Relaxed structures from a DFT study of the reaction O-H* + O-Hf(NEtMe)3* → (O)2Hf(NEtMe)2* + HNEtMe (later ligand exchange; following O-H* + Hf(NEtMe)4 → O-Hf(NEtMe)3* + HNEtMe; the grafted Hf is bonded to two O and one OH of the surface) on amorphous HfO2 with 6.7 OH per nm²

They can include metastable forms and reference structures, such as a clean host or a free molecule. Learned potentials proposed many of the starting structures, and made any amorphous part.

A slab (C9H37Hf29N3O63), relaxed in r2SCAN+rVV10 with the first 49 atoms held:
141
Lattice="11.0452 0 0 -0.3012 10.8186 0 0 0 30" pbc="T T F"
H 3.936 6.808 6
O 4.147 7.473 6.655
H 0.503 1.544 7.021
H 2.618 3.776 7.005
O 1.034 0.885 7.479
O 1.971 3.436 7.627
H 6.892 8.544 7.691
O 1.544 9.102 7.87
O 9.528 8.735 8.066
Hf 3.057 7.979 8.209
H 4.377 10.627 8.22
O 2.018 6.307 8.3
O 4.565 9.685 8.312
O 6.901 8.257 8.61
Hf -0.088 9.996 8.559
O 10.165 4.413 8.75
Hf 2.333 1.742 8.914
O 4.261 1.958 8.916
Hf 1.026 4.792 8.981
H 6.879 6.044 8.958
O 9.872 0.572 9.287
O 6.962 5.309 9.578
O 7.571 2.533 9.751
Hf 8.725 8.243 9.782
O 1.72 0.124 9.932
Hf 5.617 9.168 10.042
O 1.548 3.061 10.13
Hf 8.717 4.309 10.109
O 3.958 7.954 10.117
Hf 5.618 2.347 10.356
O 9.403 6.454 10.389
O 10.53 9.066 10.431
O 5.564 0.263 10.567
Hf 8.797 1.012 10.78
O 7.66 9.826 10.836
O 0.983 5.385 10.872
O 5.046 4.194 10.951
O 6.887 7.56 10.973
O 9.74 2.813 11.216
Hf 6.206 5.764 11.69
O 1.466 8.172 11.661
Hf 0.733 10.249 11.7
Hf -0.152 6.857 11.828
Hf 0.517 3.438 11.92
O 7.726 4.499 11.956
O 4.279 2.079 12.061
O 6.846 1.814 12.203
Hf 3.387 7.977 12.179
O 5.192 9.052 12.168
O 9.975 0.167 12.247
O 4.174 6.128 12.343
O 0.997 1.496 12.35
Hf 5.153 0.301 12.628
O 10.287 5.045 12.605
O 2.789 10.192 12.551
Hf 7.382 8.709 12.743
Hf 4.027 3.957 12.827
O 9.42 8.099 12.791
O 2.058 4.004 13.198
O 6.753 6.903 13.471
O 6.686 10.47 13.488
Hf 7.478 3.153 13.583
O 5.803 4.317 13.593
O 0.446 9.91 13.725
O 0.406 6.849 13.938
Hf 10.768 1.067 13.978
O 8.844 1.728 14.222
O -0.073 3.151 14.233
O 3.01 8.14 14.256
O 4.462 0.112 14.531
Hf 10.217 5.129 14.588
Hf 10.135 8.62 14.742
O 3.88 2.825 14.844
O 8.294 4.695 14.808
O 7.954 8.792 14.822
Hf 2.255 10.105 14.755
H 5.835 4.868 14.984
Hf 7.889 0.165 15.144
O 1.556 1.208 15.068
O 6.553 1.925 15.064
O 3.272 5.382 15.127
Hf 1.883 3.246 15.162
Hf 7.413 6.727 15.376
Hf 1.89 6.861 15.357
O 9.613 10.539 15.377
O 9.46 6.848 15.591
O 0.726 5.012 15.902
O 5.925 5.318 15.893
O 1 8.672 15.861
Hf 4.862 1.454 15.978
O 6.478 0.007 16.681
O 3.095 10.817 16.698
H 9.171 3.428 16.919
Hf 4.149 4.864 16.869
O 6.568 7.774 16.855
H 9.368 1.677 16.987
H 6.035 9.91 16.983
O 2.569 3.561 17.094
H 0.606 0.25 17.289
H 2.769 0.109 17.42
O 5.188 3.033 17.421
O 2.438 6.332 17.39
H 5.943 7.312 17.44
C 9.504 2.609 17.562
H 6.131 3.192 17.553
N 10.873 2.786 17.976
H 8.03 5.045 17.993
H 0.265 7.796 18.018
Hf 0.921 4.552 18.097
H 2.753 6.865 18.131
H 9.556 7.746 18.116
H 9.895 10.771 18.222
C 0.183 0.301 18.293
H 8.809 2.552 18.421
O 4.799 6.014 18.386
C 10.48 7.39 18.597
N 10.556 5.948 18.679
C 0.287 1.713 18.861
H 5.544 5.77 18.941
H 7.785 6.561 18.873
H 0.411 10.417 18.944
C 8.095 5.52 18.977
H 1.332 1.913 19.114
H 3.334 2.978 19.343
C 9.513 5.405 19.54
H 7.394 5.011 19.648
H 10.514 7.844 19.602
H 9.728 4.348 19.745
H 10.78 1.756 19.817
N 1.922 4.443 19.897
C 3.073 3.608 20.194
H 2.098 7.269 20.173
H 3.966 4.2 20.445
H 9.533 5.914 20.519
H 3.507 6.449 20.859
C 1.641 5.332 21.023
H 0.578 5.581 21.038
C 2.441 6.633 20.996
H 2.872 2.951 21.054
H 2.304 7.198 21.922
H 1.851 4.799 21.963

A slab (C9H37Hf29N3O63), relaxed in r2SCAN+rVV10 with the first 49 atoms held:
141
Lattice="11.0452 0 0 -0.3012 10.8186 0 0 0 30" pbc="T T F"
H 3.936 6.808 6
O 4.147 7.473 6.655
H 0.503 1.544 7.021
H 2.618 3.776 7.005
O 1.034 0.885 7.479
O 1.971 3.436 7.627
H 6.892 8.544 7.691
O 1.544 9.102 7.87
O 9.528 8.735 8.066
Hf 3.057 7.979 8.209
H 4.377 10.627 8.22
O 2.018 6.307 8.3
O 4.565 9.685 8.312
O 6.901 8.257 8.61
Hf -0.088 9.996 8.559
O 10.165 4.413 8.75
Hf 2.333 1.742 8.914
O 4.261 1.958 8.916
Hf 1.026 4.792 8.981
H 6.879 6.044 8.958
O 9.872 0.572 9.287
O 6.962 5.309 9.578
O 7.571 2.533 9.751
Hf 8.725 8.243 9.782
O 1.72 0.124 9.932
Hf 5.617 9.168 10.042
O 1.548 3.061 10.13
Hf 8.717 4.309 10.109
O 3.958 7.954 10.117
Hf 5.618 2.347 10.356
O 9.403 6.454 10.389
O 10.53 9.066 10.431
O 5.564 0.263 10.567
Hf 8.797 1.012 10.78
O 7.66 9.826 10.836
O 0.983 5.385 10.872
O 5.046 4.194 10.951
O 6.887 7.56 10.973
O 9.74 2.813 11.216
Hf 6.206 5.764 11.69
O 1.466 8.172 11.661
Hf 0.733 10.249 11.7
Hf -0.152 6.857 11.828
Hf 0.517 3.438 11.92
O 7.726 4.499 11.956
O 4.279 2.079 12.061
O 6.846 1.814 12.203
Hf 3.387 7.977 12.179
O 5.192 9.052 12.168
O 9.981 0.173 12.249
O 4.172 6.129 12.343
O 1 1.502 12.358
Hf 5.155 0.3 12.631
O 10.291 5.044 12.611
O 2.785 10.194 12.554
Hf 7.377 8.702 12.749
Hf 4.03 3.954 12.817
O 9.42 8.101 12.799
O 2.059 4.028 13.177
O 6.742 6.905 13.477
O 6.694 10.47 13.488
Hf 7.474 3.156 13.584
O 5.801 4.32 13.587
O 0.442 9.914 13.728
O 0.413 6.844 13.937
Hf 10.777 1.07 13.986
O 8.85 1.731 14.229
O -0.062 3.16 14.251
O 3.023 8.132 14.253
O 4.476 0.076 14.536
Hf 10.22 5.13 14.598
Hf 10.132 8.622 14.744
O 3.883 2.795 14.81
O 8.291 4.703 14.802
O 7.947 8.786 14.835
Hf 2.251 10.106 14.758
H 5.762 4.899 14.974
Hf 7.892 0.163 15.146
O 1.559 1.22 15.073
O 6.553 1.92 15.056
Hf 1.899 3.28 15.137
O 3.238 5.324 15.161
Hf 1.906 6.85 15.343
Hf 7.421 6.703 15.393
O 9.616 10.542 15.396
O 9.469 6.848 15.592
O 5.863 5.337 15.885
O 1.015 8.67 15.853
Hf 4.858 1.452 15.959
O 0.7 5.044 15.956
H 9.337 2.622 16.582
O 6.491 0.023 16.696
O 3.085 10.818 16.698
Hf 4.154 4.852 16.949
O 6.721 7.664 16.979
H 6.052 9.945 17.044
O 2.542 3.542 17.061
H 2.738 0.153 17.393
H 7.618 4.048 17.35
O 2.508 6.362 17.38
H 0.155 0.96 17.456
O 5.103 2.972 17.457
H -0.118 7.643 17.512
H 6.186 7.164 17.622
C 9.385 2.851 17.663
H 9.06 5.006 17.666
H 5.975 3.088 17.851
C 8.537 4.084 17.941
N 10.777 2.953 18.09
H 2.652 6.99 18.094
H 8.917 1.991 18.169
Hf 1.022 4.572 18.153
C 0.27 1.619 18.33
O 5.035 5.88 18.422
H 1.335 1.669 18.57
C 10.659 7.499 18.556
H 9.57 7.666 18.621
N -0.078 6.134 18.925
H 8.288 4.166 19
H 0.052 9.564 19.005
H 10.808 1.135 19.178
H 3.133 2.51 19.213
H 4.711 5.977 19.32
H 1.418 8.482 19.272
C 0.331 8.573 19.371
N 2.374 4.374 19.741
C 3.089 3.155 20.094
C 10.368 5.767 20.2
H 9.279 5.926 20.187
H 4.139 3.395 20.339
H 10.538 4.706 20.421
H 2.133 6.345 20.433
H 0.087 8.526 20.434
C 2.564 5.395 20.753
H 1.429 2.14 21.042
H 3.637 5.553 20.968
H 10.779 6.337 21.044
C 2.471 2.385 21.26
H 3.015 1.455 21.438
H 2.103 5.144 21.719
H 2.495 2.962 22.185

A slab (C9H37Hf29N3O63), relaxed in r2SCAN+rVV10 with the first 49 atoms held:
141
Lattice="11.0452 0 0 -0.3012 10.8186 0 0 0 30" pbc="T T F"
H 3.936 6.808 6
O 4.147 7.473 6.655
H 0.503 1.544 7.021
H 2.618 3.776 7.005
O 1.034 0.885 7.479
O 1.971 3.436 7.627
H 6.892 8.544 7.691
O 1.544 9.102 7.87
O 9.528 8.735 8.066
Hf 3.057 7.979 8.209
H 4.377 10.627 8.22
O 2.018 6.307 8.3
O 4.565 9.685 8.312
O 6.901 8.257 8.61
Hf -0.088 9.996 8.559
O 10.165 4.413 8.75
Hf 2.333 1.742 8.914
O 4.261 1.958 8.916
Hf 1.026 4.792 8.981
H 6.879 6.044 8.958
O 9.872 0.572 9.287
O 6.962 5.309 9.578
O 7.571 2.533 9.751
Hf 8.725 8.243 9.782
O 1.72 0.124 9.932
Hf 5.617 9.168 10.042
O 1.548 3.061 10.13
Hf 8.717 4.309 10.109
O 3.958 7.954 10.117
Hf 5.618 2.347 10.356
O 9.403 6.454 10.389
O 10.53 9.066 10.431
O 5.564 0.263 10.567
Hf 8.797 1.012 10.78
O 7.66 9.826 10.836
O 0.983 5.385 10.872
O 5.046 4.194 10.951
O 6.887 7.56 10.973
O 9.74 2.813 11.216
Hf 6.206 5.764 11.69
O 1.466 8.172 11.661
Hf 0.733 10.249 11.7
Hf -0.152 6.857 11.828
Hf 0.517 3.438 11.92
O 7.726 4.499 11.956
O 4.279 2.079 12.061
O 6.846 1.814 12.203
Hf 3.387 7.977 12.179
O 5.192 9.052 12.168
O 9.982 0.172 12.247
O 4.172 6.128 12.341
O 1.001 1.501 12.357
Hf 5.157 0.3 12.63
O 10.291 5.044 12.61
O 2.785 10.194 12.555
Hf 7.378 8.701 12.749
Hf 4.029 3.955 12.817
O 9.42 8.101 12.799
O 2.059 4.024 13.178
O 6.743 6.904 13.476
O 6.695 10.469 13.488
Hf 7.476 3.156 13.583
O 5.801 4.32 13.586
O 0.442 9.914 13.728
O 0.413 6.844 13.937
Hf 10.777 1.07 13.985
O 8.85 1.73 14.224
O -0.063 3.159 14.249
O 3.021 8.132 14.254
O 4.476 0.078 14.536
Hf 10.221 5.131 14.597
Hf 10.133 8.622 14.745
O 3.884 2.801 14.818
O 8.292 4.704 14.801
O 7.947 8.786 14.836
Hf 2.252 10.106 14.758
H 5.767 4.899 14.966
Hf 7.893 0.163 15.145
O 1.559 1.222 15.073
O 6.556 1.92 15.057
Hf 1.897 3.28 15.141
O 3.239 5.329 15.155
Hf 1.903 6.85 15.346
Hf 7.423 6.704 15.392
O 9.616 10.543 15.396
O 9.47 6.848 15.592
O 5.868 5.336 15.879
O 1.013 8.672 15.854
Hf 4.86 1.452 15.961
O 0.701 5.041 15.952
H 9.389 2.67 16.497
O 3.387 0 16.698
O 6.493 0.021 16.695
Hf 4.157 4.85 16.937
O 6.721 7.661 16.981
H 6.053 9.943 17.043
O 2.545 3.548 17.065
H 7.618 3.997 17.311
H 2.738 0.158 17.392
O 2.503 6.353 17.385
H 0.204 0.94 17.458
O 5.105 2.971 17.456
H -0.106 7.647 17.514
C 9.407 2.829 17.59
H 6.188 7.161 17.625
H 9.029 4.97 17.712
H 5.973 3.089 17.86
C 8.522 4.022 17.924
H 8.947 1.928 18.029
N 10.785 2.934 18.062
H 2.657 6.982 18.097
Hf 1.017 4.563 18.157
C 0.28 1.607 18.331
O 5.024 5.867 18.425
C 10.643 7.489 18.549
H 1.334 1.669 18.611
H 9.554 7.659 18.589
N -0.106 6.119 18.909
H 8.253 4.035 18.981
H 0.03 9.547 19.036
H 10.792 1.124 19.164
H 3.144 2.525 19.218
H 4.7 5.963 19.323
H 1.387 8.457 19.321
C 0.298 8.551 19.395
N 2.325 4.357 19.773
C 3.087 3.16 20.105
H 9.219 5.891 20.123
C 10.308 5.738 20.164
H 4.13 3.436 20.341
H 10.479 4.677 20.381
H 2.018 6.308 20.492
H 0.028 8.491 20.451
C 2.495 5.375 20.793
H 3.566 5.578 20.983
H 10.693 6.304 21.023
H 1.481 2.066 21.06
C 2.513 2.357 21.271
H 3.1 1.451 21.438
H 2.07 5.093 21.765
H 2.519 2.928 22.2

A slab (C9H37Hf29N3O63), relaxed in r2SCAN+rVV10 with the first 49 atoms held:
141
Lattice="11.0452 0 0 -0.3012 10.8186 0 0 0 30" pbc="T T F"
H 3.936 6.808 6
O 4.146 7.474 6.655
H 0.503 1.544 7.021
H 2.618 3.776 7.006
O 1.034 0.885 7.479
O 1.971 3.436 7.627
H 6.892 8.544 7.691
O 1.544 9.102 7.87
O 9.528 8.735 8.066
Hf 3.057 7.979 8.209
H 4.377 10.627 8.22
O 2.018 6.307 8.3
O 4.565 9.685 8.312
O 6.901 8.256 8.61
Hf -0.088 9.996 8.558
O 10.165 4.413 8.75
Hf 2.333 1.742 8.914
O 4.261 1.958 8.916
Hf 1.026 4.792 8.981
H 6.879 6.044 8.958
O 9.872 0.572 9.287
O 6.962 5.309 9.578
O 7.57 2.533 9.751
Hf 8.725 8.243 9.782
O 1.72 0.124 9.932
Hf 5.617 9.168 10.042
O 1.548 3.061 10.13
Hf 8.717 4.309 10.109
O 3.958 7.954 10.117
Hf 5.618 2.347 10.356
O 9.403 6.454 10.39
O 10.53 9.066 10.431
O 5.564 0.263 10.567
Hf 8.797 1.012 10.78
O 7.66 9.826 10.836
O 0.983 5.385 10.872
O 5.046 4.194 10.951
O 6.887 7.56 10.973
O 9.74 2.813 11.216
Hf 6.206 5.764 11.69
O 1.466 8.172 11.661
Hf 0.732 10.249 11.7
Hf -0.152 6.857 11.828
Hf 0.517 3.438 11.92
O 7.726 4.499 11.956
O 4.279 2.08 12.061
O 6.846 1.814 12.203
Hf 3.387 7.977 12.179
O 5.192 9.052 12.168
O 9.957 0.159 12.265
O 0.977 1.472 12.335
O 4.176 6.114 12.327
Hf 5.176 0.305 12.627
O 10.294 5.036 12.588
O 2.796 10.169 12.551
Hf 4.02 4.01 12.76
O 9.413 8.1 12.781
Hf 7.38 8.663 12.769
O 2.088 3.821 13.145
O 6.777 6.859 13.51
O 6.694 10.448 13.493
Hf 7.479 3.149 13.617
O 5.757 4.253 13.631
O 0.457 9.908 13.727
O 0.409 6.868 13.901
Hf 10.782 1.062 13.98
O 8.856 1.734 14.244
O -0.084 3.156 14.222
O 3.032 8.1 14.246
O 4.43 0.159 14.514
Hf 10.207 5.167 14.568
Hf 10.165 8.606 14.727
Hf 2.258 10.072 14.74
O 8.278 4.698 14.795
H 5.766 4.968 14.878
O 3.178 5.14 14.937
O 7.971 8.781 14.85
Hf 7.923 0.143 15.129
O 1.564 1.224 15.065
O 6.567 1.883 15.109
Hf 1.824 3.304 15.139
O 3.882 2.841 15.33
Hf 1.947 6.797 15.382
O 9.641 10.535 15.398
Hf 7.428 6.743 15.527
O 9.478 6.864 15.567
O 0.737 5.057 15.817
O 5.809 5.387 15.828
O 1.006 8.6 15.858
Hf 4.945 1.281 16.09
Hf 4.147 4.581 16.675
O 3.108 10.656 16.679
O 6.237 10.675 16.678
O 6.363 7.949 16.837
H 6.126 9.699 16.815
O 3.076 6.409 17.118
O 2.303 3.612 17.244
H 7.189 3.958 17.165
H 8.923 4.088 17.268
H 2.51 10.683 17.431
O 4.989 2.739 17.606
H 1.628 4.231 17.551
C 7.987 4.374 17.777
N 7.875 5.838 17.771
H 10 5.954 17.834
H 3.437 7.038 17.848
H 9.181 7.479 18.141
C 9.124 6.404 18.32
H 5.568 2.918 18.351
O 5.124 5.206 18.547
Hf 6.149 7.077 18.528
H 7.837 9.612 18.589
H 4.964 9.583 18.729
H 1.41 7.434 18.9
H 8.098 2.626 19.041
H 3.263 9.634 19.138
C 7.984 3.709 19.151
N 4.146 7.69 19.201
H 4.479 5.19 19.265
H 9.213 6.254 19.403
C 4.209 9.136 19.383
C 7.915 9.347 19.646
H 7.048 3.902 19.681
H 8.804 4.057 19.782
C 1.731 7.577 19.934
N 7.174 8.139 19.938
H 8.986 9.234 19.884
H 3.181 6.024 20.037
C 3.18 7.12 20.13
H 1.605 8.631 20.185
H 7.541 10.204 20.228
H 4.473 9.404 20.419
H 1.066 7.005 20.584
H 7.037 5.649 21.042
H 3.47 7.334 21.175
C 7.273 7.78 21.334
H 5.516 6.514 21.374
C 6.58 6.458 21.62
H 8.335 7.703 21.628
H 6.842 8.571 21.971
H 6.657 6.188 22.674

A slab (C9H37Hf29N3O63), relaxed in r2SCAN+rVV10 with the first 49 atoms held:
141
Lattice="11.0452 0 0 -0.3012 10.8186 0 0 0 30" pbc="T T F"
H 3.936 6.808 6
O 4.147 7.473 6.655
H 0.503 1.544 7.021
H 2.618 3.776 7.005
O 1.034 0.885 7.479
O 1.971 3.436 7.627
H 6.892 8.544 7.691
O 1.544 9.102 7.87
O 9.528 8.735 8.066
Hf 3.057 7.979 8.209
H 4.377 10.627 8.22
O 2.018 6.307 8.3
O 4.565 9.685 8.312
O 6.901 8.257 8.61
Hf -0.088 9.996 8.559
O 10.165 4.413 8.75
Hf 2.333 1.742 8.914
O 4.261 1.958 8.916
Hf 1.026 4.792 8.981
H 6.879 6.044 8.958
O 9.872 0.572 9.287
O 6.962 5.309 9.578
O 7.571 2.533 9.751
Hf 8.725 8.243 9.782
O 1.72 0.124 9.932
Hf 5.617 9.168 10.042
O 1.548 3.061 10.13
Hf 8.717 4.309 10.109
O 3.958 7.954 10.117
Hf 5.618 2.347 10.356
O 9.403 6.454 10.389
O 10.53 9.066 10.431
O 5.564 0.263 10.567
Hf 8.797 1.012 10.78
O 7.66 9.826 10.836
O 0.983 5.385 10.872
O 5.046 4.194 10.951
O 6.887 7.56 10.973
O 9.74 2.813 11.216
Hf 6.206 5.764 11.69
O 1.466 8.172 11.661
Hf 0.733 10.249 11.7
Hf -0.152 6.857 11.828
Hf 0.517 3.438 11.92
O 7.726 4.499 11.956
O 4.279 2.079 12.061
O 6.846 1.814 12.203
Hf 3.387 7.977 12.179
O 5.192 9.052 12.168
O 9.974 0.167 12.248
O 4.174 6.127 12.342
O 0.996 1.496 12.35
Hf 5.153 0.301 12.627
O 10.288 5.045 12.605
O 2.789 10.191 12.551
Hf 7.382 8.71 12.742
Hf 4.027 3.958 12.825
O 9.42 8.098 12.791
O 2.058 4.001 13.201
O 6.752 6.902 13.471
O 6.686 10.47 13.488
Hf 7.478 3.152 13.583
O 5.802 4.315 13.593
O 0.446 9.91 13.725
O 0.406 6.849 13.938
Hf 10.768 1.067 13.978
O 8.844 1.728 14.224
O -0.075 3.151 14.234
O 3.01 8.14 14.256
O 4.461 0.114 14.531
Hf 10.218 5.128 14.587
Hf 10.135 8.62 14.742
O 8.295 4.695 14.808
O 7.954 8.791 14.821
Hf 2.255 10.105 14.754
O 3.879 2.827 14.853
H 5.836 4.865 14.984
Hf 7.889 0.164 15.144
O 1.556 1.207 15.068
O 6.553 1.925 15.065
O 3.273 5.385 15.127
Hf 1.88 3.244 15.165
Hf 7.413 6.726 15.375
Hf 1.89 6.862 15.357
O 9.613 10.538 15.378
O 9.46 6.848 15.591
O 0.726 5.012 15.902
O 5.927 5.314 15.893
O 1 8.672 15.862
Hf 4.864 1.453 15.979
O 6.48 0.005 16.682
O 3.094 10.816 16.698
H 9.166 3.415 16.915
Hf 4.15 4.862 16.866
O 6.565 7.772 16.854
H 9.367 1.665 16.992
H 6.038 9.907 16.983
O 2.566 3.563 17.098
H 0.616 0.236 17.285
H 2.77 0.107 17.421
O 5.187 3.031 17.424
O 2.439 6.331 17.39
H 5.94 7.311 17.438
C 9.506 2.6 17.56
H 6.13 3.189 17.558
N 10.878 2.781 17.961
H 8.041 5.037 17.986
H 0.262 7.807 18.015
Hf 0.92 4.553 18.096
H 2.751 6.865 18.131
H 9.554 7.751 18.117
H 9.902 10.77 18.217
C 0.191 0.296 18.289
H 8.818 2.547 18.425
O 4.8 6.012 18.385
C 10.479 7.397 18.595
N 10.561 5.956 18.674
C 0.299 1.712 18.847
H 5.55 5.764 18.932
H 7.788 6.551 18.867
H 0.414 10.414 18.945
C 8.103 5.511 18.971
H 1.346 1.912 19.091
H 3.333 2.983 19.346
C 9.522 5.405 19.534
H 7.404 4.998 19.641
H 10.514 7.849 19.601
H 9.743 4.35 19.738
H 10.799 1.759 19.807
N 1.916 4.442 19.9
H 2.055 7.27 20.143
C 3.071 3.615 20.196
H 3.963 4.213 20.439
H 9.538 5.913 20.513
H 3.487 6.474 20.812
C 1.639 5.339 21.022
C 2.421 6.65 20.967
H 2.878 2.96 21.059
H 0.573 5.571 21.054
H 2.295 7.224 21.888
H 1.873 4.818 21.962

A slab (C6H28Hf29N2O63), relaxed in r2SCAN+rVV10 with the first 49 atoms held:
128
Lattice="11.0452 0 0 -0.3012 10.8186 0 0 0 30" pbc="T T F"
H 3.936 6.808 6
O 4.147 7.473 6.655
H 0.503 1.544 7.021
H 2.618 3.776 7.005
O 1.034 0.885 7.479
O 1.971 3.436 7.627
H 6.892 8.544 7.691
O 1.544 9.102 7.87
O 9.528 8.735 8.066
Hf 3.057 7.979 8.209
H 4.377 10.627 8.22
O 2.018 6.307 8.3
O 4.565 9.685 8.312
O 6.901 8.257 8.61
Hf -0.088 9.996 8.559
O 10.165 4.413 8.75
Hf 2.333 1.742 8.914
O 4.261 1.958 8.916
Hf 1.026 4.792 8.981
H 6.879 6.044 8.958
O 9.872 0.572 9.287
O 6.962 5.309 9.578
O 7.571 2.533 9.751
Hf 8.725 8.243 9.782
O 1.72 0.124 9.932
Hf 5.617 9.168 10.042
O 1.548 3.061 10.13
Hf 8.717 4.309 10.109
O 3.958 7.954 10.117
Hf 5.618 2.347 10.356
O 9.403 6.454 10.389
O 10.53 9.066 10.431
O 5.564 0.263 10.567
Hf 8.797 1.012 10.78
O 7.66 9.826 10.836
O 0.983 5.385 10.872
O 5.046 4.194 10.951
O 6.887 7.56 10.973
O 9.74 2.813 11.216
Hf 6.206 5.764 11.69
O 1.466 8.172 11.661
Hf 0.733 10.249 11.7
Hf -0.152 6.857 11.828
Hf 0.517 3.438 11.92
O 7.726 4.499 11.956
O 4.279 2.079 12.061
O 6.846 1.814 12.203
Hf 3.387 7.977 12.179
O 5.192 9.052 12.168
O 9.983 0.177 12.238
O 1.008 1.507 12.351
O 4.172 6.116 12.353
O 2.789 10.172 12.525
Hf 5.157 0.296 12.643
O 10.29 5.044 12.593
Hf 7.382 8.699 12.746
Hf 4.034 3.955 12.783
O 9.411 8.096 12.787
O 2.086 4.008 13.21
O 6.746 6.89 13.478
O 6.698 10.463 13.481
Hf 7.464 3.129 13.604
O 5.778 4.3 13.603
O 0.437 9.931 13.711
O 0.395 6.862 13.941
Hf 10.779 1.074 13.974
O 8.86 1.738 14.199
O -0.066 3.165 14.231
O 2.992 8.132 14.269
O 4.401 0.173 14.497
Hf 10.195 5.138 14.572
Hf 10.141 8.631 14.746
Hf 2.247 10.114 14.741
O 8.278 4.703 14.784
O 7.945 8.782 14.836
H 5.859 4.869 14.958
Hf 7.906 0.161 15.136
O 1.553 1.237 15.08
O 6.571 1.877 15.077
O 3.9 2.887 15.078
Hf 1.876 3.279 15.17
O 3.182 5.357 15.366
Hf 7.416 6.714 15.384
Hf 1.851 6.885 15.406
O 9.62 10.552 15.379
O 9.457 6.852 15.612
O 0.935 8.712 15.834
O 0.689 5.047 15.87
O 5.956 5.264 15.901
Hf 4.952 1.32 16.127
H 9.238 2.404 16.605
O 6.198 10.658 16.645
O 3.113 10.674 16.682
Hf 4.32 4.394 16.779
O 6.535 7.722 16.883
H 6.098 9.713 16.887
O 2.279 3.517 17.218
H 5.902 7.244 17.436
O 5.023 2.705 17.519
H 2.545 10.682 17.458
C 8.85 2.298 17.623
O 1.817 6.695 17.578
H 7.853 2.741 17.651
H 8.164 5.018 17.693
H 8.749 1.235 17.869
Hf 1.029 4.818 18.038
H 2.702 6.713 18.004
O 4.275 5.768 18.249
N 10.093 4.361 18.314
H 9.246 6.281 18.294
C 8.951 5.238 18.435
H 10.752 2.409 18.627
C 9.803 2.968 18.612
H 4.334 5.591 19.191
H 8.479 5.151 19.427
H 9.384 2.875 19.628
H 3.419 3.383 19.76
N 1.755 4.635 19.943
H 0.311 6.095 20.34
C 2.872 3.934 20.529
C 1 5.436 20.896
H 3.575 4.624 21.03
H 2.565 3.206 21.291
H 10.523 3.982 21.367
H 1.679 6.118 21.434
C 0.176 4.631 21.896
H 0.813 4.009 22.526
H 10.652 5.294 22.552

A slab (C6H28Hf29N2O63), relaxed in r2SCAN+rVV10 with the first 49 atoms held:
128
Lattice="11.0452 0 0 -0.3012 10.8186 0 0 0 30" pbc="T T F"
H 3.936 6.808 6
O 4.147 7.473 6.655
H 0.503 1.544 7.021
H 2.618 3.776 7.005
O 1.034 0.885 7.479
O 1.971 3.436 7.627
H 6.892 8.544 7.691
O 1.544 9.102 7.87
O 9.528 8.735 8.066
Hf 3.057 7.979 8.209
H 4.377 10.627 8.22
O 2.018 6.307 8.3
O 4.565 9.685 8.312
O 6.901 8.257 8.61
Hf -0.088 9.996 8.559
O 10.165 4.413 8.75
Hf 2.333 1.742 8.914
O 4.261 1.958 8.916
Hf 1.026 4.792 8.981
H 6.879 6.044 8.958
O 9.872 0.572 9.287
O 6.962 5.309 9.578
O 7.571 2.533 9.751
Hf 8.725 8.243 9.782
O 1.72 0.124 9.932
Hf 5.617 9.168 10.042
O 1.548 3.061 10.13
Hf 8.717 4.309 10.109
O 3.958 7.954 10.117
Hf 5.618 2.347 10.356
O 9.403 6.454 10.389
O 10.53 9.066 10.431
O 5.564 0.263 10.567
Hf 8.797 1.012 10.78
O 7.66 9.826 10.836
O 0.983 5.385 10.872
O 5.046 4.194 10.951
O 6.887 7.56 10.973
O 9.74 2.813 11.216
Hf 6.206 5.764 11.69
O 1.466 8.172 11.661
Hf 0.733 10.249 11.7
Hf -0.152 6.857 11.828
Hf 0.517 3.438 11.92
O 7.726 4.499 11.956
O 4.279 2.079 12.061
O 6.846 1.814 12.203
Hf 3.387 7.977 12.179
O 5.192 9.052 12.168
O 9.982 0.177 12.239
O 1.007 1.506 12.35
O 4.172 6.116 12.351
O 2.788 10.171 12.526
Hf 5.157 0.297 12.643
O 10.289 5.045 12.593
Hf 7.382 8.699 12.745
Hf 4.035 3.955 12.782
O 9.411 8.097 12.787
O 2.087 4.009 13.208
O 6.746 6.89 13.478
O 6.698 10.463 13.481
Hf 7.463 3.129 13.605
O 5.778 4.3 13.604
O 0.436 9.93 13.711
O 0.395 6.862 13.941
Hf 10.779 1.074 13.974
O 8.859 1.739 14.204
O -0.066 3.165 14.227
O 2.991 8.131 14.269
O 4.401 0.172 14.497
Hf 10.194 5.137 14.571
Hf 10.14 8.631 14.745
Hf 2.247 10.113 14.741
O 8.277 4.704 14.784
O 7.944 8.781 14.837
H 5.856 4.871 14.962
Hf 7.905 0.161 15.136
O 1.553 1.237 15.079
O 6.57 1.876 15.076
O 3.9 2.887 15.077
Hf 1.875 3.278 15.167
O 3.182 5.359 15.367
Hf 7.415 6.713 15.384
Hf 1.85 6.884 15.406
O 9.619 10.551 15.379
O 9.456 6.852 15.61
O 0.935 8.712 15.835
O 0.689 5.045 15.865
O 5.953 5.266 15.904
Hf 4.95 1.319 16.127
O 6.199 10.66 16.647
H 9.22 2.369 16.654
O 3.112 10.673 16.682
Hf 4.316 4.392 16.781
O 6.537 7.724 16.884
H 6.1 9.715 16.889
O 2.277 3.515 17.214
H 5.905 7.247 17.438
O 5.021 2.704 17.519
H 2.545 10.68 17.458
H 8.153 4.997 17.64
O 1.808 6.69 17.581
C 8.85 2.282 17.681
H 7.849 2.716 17.715
H 8.764 1.225 17.951
Hf 1.02 4.812 18.036
H 2.69 6.714 18.012
H 9.21 6.284 18.24
N 10.082 4.377 18.294
O 4.257 5.758 18.259
C 8.927 5.239 18.389
H 10.768 2.44 18.645
C 9.812 2.988 18.635
H 4.326 5.581 19.2
H 8.442 5.158 19.375
H 9.417 2.92 19.662
H 3.336 3.279 19.651
N 1.714 4.572 19.954
C 2.86 3.846 20.453
H -0.009 5.559 20.592
H 3.628 4.495 20.908
C 0.939 5.201 21.017
H 1.921 7.13 20.957
H 2.565 3.133 21.238
C 1.646 6.372 21.695
H 0.665 4.45 21.776
H 2.553 6.05 22.207
H 0.996 6.838 22.438
